Relaxed structures from a DFT study of CH2C(O)N adsorbed on Cu(111)

They can include metastable forms and reference structures, such as a clean host or a free molecule. Learned potentials proposed many of the starting structures, and made any amorphous part.

A slab (C2Cu64H2NO), relaxed in rev-vdW-DF2 with the first 32 atoms held:
70
Lattice="10.2041 0 0 -5.102 8.837 0 0 0 22.5" pbc="T T F"
Cu 1.276 0.736 6
Cu 3.826 0.736 6
Cu 6.378 0.736 6
Cu 8.929 0.736 6
Cu 0 2.946 6
Cu 2.551 2.946 6
Cu 5.102 2.946 6
Cu 7.653 2.946 6
Cu -1.276 5.155 6
Cu 1.275 5.155 6
Cu 3.826 5.155 6
Cu 6.378 5.155 6
Cu -2.551 7.364 6
Cu 0 7.364 6
Cu 2.551 7.364 6
Cu 5.102 7.364 6
Cu 0 0 8.083
Cu 2.551 0 8.083
Cu 5.102 0 8.083
Cu 7.653 0 8.083
Cu -1.276 2.209 8.083
Cu 1.275 2.209 8.083
Cu 3.826 2.209 8.083
Cu 6.378 2.209 8.083
Cu -2.551 4.418 8.083
Cu 0 4.418 8.083
Cu 2.551 4.418 8.083
Cu 5.102 4.418 8.083
Cu -3.827 6.628 8.083
Cu -1.276 6.628 8.083
Cu 1.276 6.628 8.083
Cu 3.826 6.628 8.083
Cu 2.527 1.475 10.134
Cu 5.072 1.488 10.145
Cu 7.63 1.488 10.147
Cu 1.244 3.67 10.108
Cu 6.353 3.704 10.146
Cu 2.547 5.925 10.113
Cu -3.854 8.117 10.132
Cu 3.808 8.129 10.133
Cu -0.029 1.521 10.19
Cu -1.29 3.7 10.182
Cu 3.799 3.718 10.16
Cu -2.564 5.893 10.167
Cu -0.022 5.906 10.181
Cu 5.057 5.912 10.167
Cu -1.278 8.091 10.186
Cu 1.232 8.103 10.181
Cu 1.399 5.124 12.039
Cu 1.24 0.75 12.209
Cu 3.794 0.75 12.207
Cu 6.344 0.773 12.202
Cu 8.902 0.775 12.204
Cu 2.565 2.894 12.168
Cu 7.574 2.941 12.188
Cu 5.071 2.96 12.211
Cu 6.287 5.178 12.196
Cu -2.625 7.402 12.204
Cu 2.558 7.445 12.172
Cu 5.067 7.4 12.209
Cu -1.441 5.194 12.293
Cu -0.007 2.936 12.386
Cu 3.784 5.18 12.358
Cu -0.051 7.421 12.352
N -0.072 4.54 13.465
C 0.832 5.424 13.988
O 0.549 6.691 14.136
C 2.229 4.987 14.169
H 2.358 3.943 14.476
H 2.856 5.693 14.725

A slab (C2Cu64H2NO), relaxed in rev-vdW-DF2 with the first 32 atoms held:
70
Lattice="10.2041 0 0 -5.102 8.837 0 0 0 22.5" pbc="T T F"
Cu 1.276 0.736 6
Cu 3.826 0.736 6
Cu 6.378 0.736 6
Cu 8.929 0.736 6
Cu 0 2.946 6
Cu 2.551 2.946 6
Cu 5.102 2.946 6
Cu 7.653 2.946 6
Cu -1.276 5.155 6
Cu 1.275 5.155 6
Cu 3.826 5.155 6
Cu 6.378 5.155 6
Cu -2.551 7.364 6
Cu 0 7.364 6
Cu 2.551 7.364 6
Cu 5.102 7.364 6
Cu 0 0 8.083
Cu 2.551 0 8.083
Cu 5.102 0 8.083
Cu 7.653 0 8.083
Cu -1.276 2.209 8.083
Cu 1.275 2.209 8.083
Cu 3.826 2.209 8.083
Cu 6.378 2.209 8.083
Cu -2.551 4.418 8.083
Cu 0 4.418 8.083
Cu 2.551 4.418 8.083
Cu 5.102 4.418 8.083
Cu -3.827 6.628 8.083
Cu -1.276 6.628 8.083
Cu 1.276 6.628 8.083
Cu 3.826 6.628 8.083
Cu 2.515 1.503 10.132
Cu -1.306 3.688 10.147
Cu 3.802 3.673 10.135
Cu 6.357 3.686 10.147
Cu -2.567 5.906 10.143
Cu 2.523 5.878 10.116
Cu 5.08 5.907 10.138
Cu -3.841 8.136 10.128
Cu 3.827 8.135 10.126
Cu -0.052 1.492 10.182
Cu 5.094 1.473 10.153
Cu 7.621 1.454 10.223
Cu 1.238 3.737 10.198
Cu -0.011 5.903 10.175
Cu -1.279 8.111 10.155
Cu 1.257 8.121 10.178
Cu 2.706 7.27 12.057
Cu 1.241 0.772 12.206
Cu 3.726 0.793 12.181
Cu -0.024 2.994 12.224
Cu 2.497 2.994 12.214
Cu 5.057 2.98 12.212
Cu 7.627 2.966 12.213
Cu -1.334 5.141 12.193
Cu 3.857 5.107 12.17
Cu 6.368 5.156 12.213
Cu -2.606 7.387 12.189
Cu -0.165 7.375 12.247
Cu 5.157 7.358 12.17
Cu 6.228 0.846 12.327
Cu 8.923 0.756 12.343
Cu 1.284 5.231 12.454
N 1.261 6.996 13.482
O 3.142 8.299 13.93
C 1.816 8.144 13.977
C 6.111 0.443 14.366
H 5.09 0.23 14.687
H 6.627 1.215 14.943

A slab (C2Cu64H2NO), relaxed in rev-vdW-DF2 with the first 32 atoms held:
70
Lattice="10.2041 0 0 -5.102 8.837 0 0 0 22.5" pbc="T T F"
Cu 1.276 0.736 6
Cu 3.826 0.736 6
Cu 6.378 0.736 6
Cu 8.929 0.736 6
Cu 0 2.946 6
Cu 2.551 2.946 6
Cu 5.102 2.946 6
Cu 7.653 2.946 6
Cu -1.276 5.155 6
Cu 1.275 5.155 6
Cu 3.826 5.155 6
Cu 6.378 5.155 6
Cu -2.551 7.364 6
Cu 0 7.364 6
Cu 2.551 7.364 6
Cu 5.102 7.364 6
Cu 0 0 8.083
Cu 2.551 0 8.083
Cu 5.102 0 8.083
Cu 7.653 0 8.083
Cu -1.276 2.209 8.083
Cu 1.275 2.209 8.083
Cu 3.826 2.209 8.083
Cu 6.378 2.209 8.083
Cu -2.551 4.418 8.083
Cu 0 4.418 8.083
Cu 2.551 4.418 8.083
Cu 5.102 4.418 8.083
Cu -3.827 6.628 8.083
Cu -1.276 6.628 8.083
Cu 1.276 6.628 8.083
Cu 3.826 6.628 8.083
Cu -0.028 1.485 10.146
Cu 2.53 1.481 10.147
Cu 1.248 3.696 10.145
Cu -2.562 5.914 10.123
Cu -0.013 5.906 10.131
Cu 5.065 5.902 10.134
Cu 1.251 8.116 10.132
Cu 3.797 8.118 10.138
Cu 5.071 1.497 10.156
Cu 7.616 1.516 10.182
Cu -1.327 3.685 10.179
Cu 3.805 3.699 10.17
Cu 6.351 3.705 10.196
Cu 2.558 5.888 10.19
Cu -3.839 8.1 10.161
Cu -1.305 8.1 10.152
Cu 6.397 5.352 12.116
Cu 3.767 0.702 12.183
Cu 6.338 0.71 12.199
Cu 1.237 0.755 12.21
Cu 8.893 0.752 12.209
Cu 2.468 2.932 12.184
Cu -0.023 2.953 12.205
Cu -1.243 5.183 12.165
Cu 1.256 5.169 12.207
Cu -0.019 7.373 12.204
Cu 2.509 7.386 12.212
Cu 5.034 7.456 12.181
Cu 5 2.822 12.26
Cu 7.641 2.918 12.344
Cu -2.57 7.397 12.302
Cu 3.782 5.211 12.374
N 5.091 4.3 13.457
C 6.31 4.568 14.023
O 7.221 3.641 14.163
C 6.673 5.966 14.246
H 5.868 6.644 14.543
H -2.574 6.133 14.746

A slab (C2Cu64H2NO), relaxed in rev-vdW-DF2 with the first 32 atoms held:
70
Lattice="10.2041 0 0 -5.102 8.837 0 0 0 22.5" pbc="T T F"
Cu 1.276 0.736 6
Cu 3.826 0.736 6
Cu 6.378 0.736 6
Cu 8.929 0.736 6
Cu 0 2.946 6
Cu 2.551 2.946 6
Cu 5.102 2.946 6
Cu 7.653 2.946 6
Cu -1.276 5.155 6
Cu 1.275 5.155 6
Cu 3.826 5.155 6
Cu 6.378 5.155 6
Cu -2.551 7.364 6
Cu 0 7.364 6
Cu 2.551 7.364 6
Cu 5.102 7.364 6
Cu 0 0 8.083
Cu 2.551 0 8.083
Cu 5.102 0 8.083
Cu 7.653 0 8.083
Cu -1.276 2.209 8.083
Cu 1.275 2.209 8.083
Cu 3.826 2.209 8.083
Cu 6.378 2.209 8.083
Cu -2.551 4.418 8.083
Cu 0 4.418 8.083
Cu 2.551 4.418 8.083
Cu 5.102 4.418 8.083
Cu -3.827 6.628 8.083
Cu -1.276 6.628 8.083
Cu 1.276 6.628 8.083
Cu 3.826 6.628 8.083
Cu -0.015 1.456 10.122
Cu 5.077 1.487 10.139
Cu 7.638 1.486 10.142
Cu -1.315 3.712 10.126
Cu 6.346 3.714 10.128
Cu 5.094 5.92 10.129
Cu -1.29 8.105 10.144
Cu 1.255 8.104 10.146
Cu 3.804 8.09 10.136
Cu 2.52 1.486 10.164
Cu 1.246 3.702 10.178
Cu 3.79 3.696 10.151
Cu -2.545 5.908 10.186
Cu -0.008 5.87 10.217
Cu 2.516 5.889 10.156
Cu -3.84 8.153 10.195
Cu -0.235 2.829 12.074
Cu 3.823 0.727 12.184
Cu 6.328 0.735 12.209
Cu 8.832 0.674 12.176
Cu 7.53 2.936 12.171
Cu 2.652 2.975 12.23
Cu 5.093 2.969 12.187
Cu 3.872 5.216 12.179
Cu 6.354 5.19 12.206
Cu -2.585 7.416 12.225
Cu -0.032 7.384 12.21
Cu 2.538 7.391 12.205
Cu 5.098 7.41 12.21
Cu -1.322 5.171 12.336
Cu 1.374 5.258 12.336
Cu 1.204 0.814 12.449
N 1.236 2.592 13.465
O -0.65 3.883 13.919
C 0.678 3.735 13.979
C 1.474 4.865 14.388
H 2.496 4.657 14.709
H 0.95 5.638 14.953
